Relaxed structures from a DFT study of the aqueous equilibrium [SiO2(OH)2]²⁻ + C6H6O ⇌ [SiO2(C6H5O)(OH)]²⁻ + H2O; ligand, in any protonation state: phenolate

They can include metastable forms and fragments. Learned potentials proposed many of the starting structures.

A dissolved species (6 C, 6 H, 4 O and 1 Si atoms, charge -2, singlet), relaxed in B3LYP-D4 in a continuum of water:
17
pbc="F F F"
Si -1.888 0.259 -2.094
O -1.494 0.486 -0.416
C -0.325 0.297 0.228
C 0.801 -0.306 -0.368
C 1.978 -0.478 0.368
C 2.064 -0.058 1.699
C 0.946 0.543 2.294
C -0.234 0.72 1.57
H 0.749 -0.636 -1.405
H 2.84 -0.949 -0.113
H 2.987 -0.195 2.266
H 0.994 0.879 3.333
H -1.107 1.188 2.031
O -0.794 0.978 -2.993
O -1.681 -1.424 -2.295
O -3.43 0.638 -2.189
H -2.407 -1.942 -1.918

A dissolved species (6 C, 6 H, 4 O and 1 Si atoms, charge -2, singlet), relaxed in B3LYP-D4 in a continuum of water:
17
pbc="F F F"
Si -1.737 1.298 -1.813
O -1.354 0.891 -0.166
C -0.265 0.268 0.33
C 0.714 -0.341 -0.481
C 1.815 -0.975 0.103
C 1.968 -1.019 1.493
C 0.995 -0.417 2.3
C -0.108 0.219 1.729
H 0.608 -0.314 -1.565
H 2.565 -1.44 -0.544
H 2.833 -1.515 1.94
H 1.096 -0.441 3.389
H -0.868 0.691 2.358
O -0.48 2.005 -2.479
O -1.894 -0.24 -2.542
O -3.158 2.006 -1.728
H -2.731 -0.674 -2.324

A dissolved species (6 C, 6 H, 4 O and 1 Si atoms, charge -2, singlet), relaxed in B3LYP-D4 in a continuum of water:
17
pbc="F F F"
Si 0.066 -2.519 1.372
O 0.058 -1.68 -0.151
C 0.095 -0.36 -0.42
C -0.011 0.639 0.569
C 0.017 1.99 0.209
C 0.154 2.378 -1.128
C 0.266 1.387 -2.112
C 0.237 0.035 -1.765
H -0.109 0.359 1.617
H -0.07 2.75 0.991
H 0.175 3.436 -1.4
H 0.377 1.668 -3.163
H 0.324 -0.74 -2.531
O -0.052 -4.051 0.971
O 1.266 -1.966 2.258
O -1.427 -2.054 2.06
H -1.367 -1.271 2.624

A dissolved species (6 C, 6 H, 4 O and 1 Si atoms, charge -2, singlet), relaxed in B3LYP-D4 in a continuum of water:
17
pbc="F F F"
Si -0.048 -1.657 -2.174
O -0.725 -0.341 -1.253
C -0.309 0.145 -0.069
C 0.656 -0.5 0.731
C 1.038 0.054 1.957
C 0.477 1.253 2.411
C -0.483 1.895 1.618
C -0.873 1.351 0.393
H 1.098 -1.437 0.39
H 1.788 -0.462 2.563
H 0.781 1.68 3.369
H -0.933 2.833 1.955
H -1.62 1.852 -0.229
O -1.08 -1.548 -3.523
O -0.368 -3.028 -1.436
O 1.441 -1.259 -2.574
H -0.84 -0.832 -4.129

A dissolved species with 12 outer waters (6 C, 30 H, 16 O and 1 Si atoms, charge -2, singlet), relaxed in B3LYP-D4 in a continuum of water:
53
pbc="F F F"
Si -0.446 -0.125 0.547
O -0.131 -0.274 2.207
C 0.751 -1.071 2.861
C 1.499 -2.072 2.216
C 2.386 -2.862 2.954
C 2.541 -2.672 4.331
C 1.793 -1.676 4.97
C 0.905 -0.88 4.244
H 1.389 -2.235 1.145
H 2.961 -3.636 2.439
H 3.236 -3.294 4.901
H 1.901 -1.514 6.046
H 0.319 -0.1 4.736
O 0.909 0.199 -0.235
O -1.002 -1.627 0.06
O -1.622 0.96 0.443
H -1.982 -1.734 0.038
O 2.804 -1.413 -1.125
H 2.967 -1.037 -2.016
H 2.113 -0.801 -0.731
O -3.178 0.58 -1.679
H -2.58 0.787 -0.898
H -3.841 1.285 -1.683
O 0.682 -3.173 -1.465
H 0.029 -2.663 -0.928
H 1.509 -2.639 -1.379
O -0.051 -2.829 -4.086
H -0.173 -3.719 -4.448
H 0.205 -2.976 -3.14
O 0.441 0.544 -2.857
H 0.583 0.43 -1.875
H 0.033 1.432 -2.958
O 1.92 2.601 -0.071
H 1.569 1.653 -0.134
H 2.368 2.76 -0.915
O 2.902 -0.168 -3.693
H 3.488 0.603 -3.689
H 2.002 0.191 -3.467
O -1.766 5.283 1.359
H -1.398 4.589 0.755
H -2.011 6.014 0.773
O -0.767 3.332 -0.271
H -1.123 2.432 0.026
H 0.209 3.234 -0.175
O -3.797 -1.628 -0.06
H -3.739 -0.947 -0.768
H -3.903 -1.075 0.747
O -0.844 3.046 -2.986
H -0.85 3.215 -2.007
H -0.297 3.754 -3.357
O -3.664 0.307 1.987
H -4.356 0.977 1.881
H -2.89 0.633 1.43
